Relaxed surfaces of ScS2H (P3m1)

Miller indices refer to the conventional cell with roughly a = 3.8 Å, c = 5.8 Å. A slab's termination, or an adsorbate's site, needn't be the most stable one. Unless it was free, the lattice is the bulk crystal's, which may come from another functional.

A (0001) slab (3 H, 6 S and 3 Sc atoms), relaxed in r2SCAN with the first 4 atoms held:
12
Lattice="3.8011 0 0 -1.9006 3.2919 0 0 0 31.0957" pbc="T T F"
S 1.901 1.097 13.513
Sc 0 0 14.76
S 0 2.195 16.236
H 0 2.195 17.583
S 1.901 1.097 7.278
Sc 0 0 8.478
S 0 2.195 9.996
H 0 2.195 11.339
S 1.901 1.097 19.767
Sc 0 0 20.98
S 0 2.195 22.502
H 0 2.195 23.842

A (01-13) slab (7 H, 14 S and 7 Sc atoms), relaxed in r2SCAN with the first 9 atoms held:
28
Lattice="3.8011 0 0 -1.9006 11.5883 0 0 0 27.5538" pbc="T T F"
S 1.901 7.343 12.042
H 0 10.853 12.617
Sc 0 5.636 12.726
S 1.901 4.048 13.214
S 0 10.148 13.765
H 0 2.07 14.339
Sc 1.901 8.441 14.448
S 0 6.854 14.937
S 0 1.366 15.487
H 1.901 2.743 7.845
S 1.901 1.61 8.567
H 0 5.232 9.189
Sc 1.901 11.565 9.513
S 0 10.098 9.683
S 0 4.472 10.293
H 1.901 8.153 10.963
Sc 1.901 2.763 11.057
S 0 1.26 11.647
H 1.901 4.857 15.896
Sc 0 11.244 16.201
S 1.901 9.648 16.646
S 1.901 4.144 17.039
Sc 0 2.45 17.904
S 1.901 0.908 18.38
H 0 8.124 18.476
Sc 1.901 5.375 19.233
S 0 7.094 19.342
S 0 3.897 19.979

A (01-12) slab (7 H, 14 S and 7 Sc atoms), relaxed in r2SCAN with the first 12 atoms held:
28
Lattice="3.8011 0 0 0 8.9503 0 0 0 29.7867" pbc="T T F"
H 1.901 7.595 11.91
S 1.901 6.682 12.901
Sc 0 4.875 13.243
S 1.901 3.224 13.417
H 0 1.066 14.14
S 0 0.154 15.131
Sc 1.901 7.297 15.473
S 0 5.645 15.647
H 1.901 3.487 16.37
S 1.901 2.575 17.361
Sc 0 0.768 17.703
S 1.901 8.067 17.877
H 1.901 2.991 7.856
S 1.901 1.755 8.384
S 1.901 7.45 8.991
Sc 0 8.933 9.031
H 0 5.351 9.814
S 0 4.281 10.639
Sc 1.901 2.469 11.02
S 0 0.871 11.35
H 0 5.751 18.228
S 0 4.993 19.347
Sc 1.901 3.189 19.921
S 0 1.563 20.114
H 1.901 8.675 21.467
Sc 0 5.872 21.698
S 1.901 4.276 22.196
S 1.901 7.53 22.177
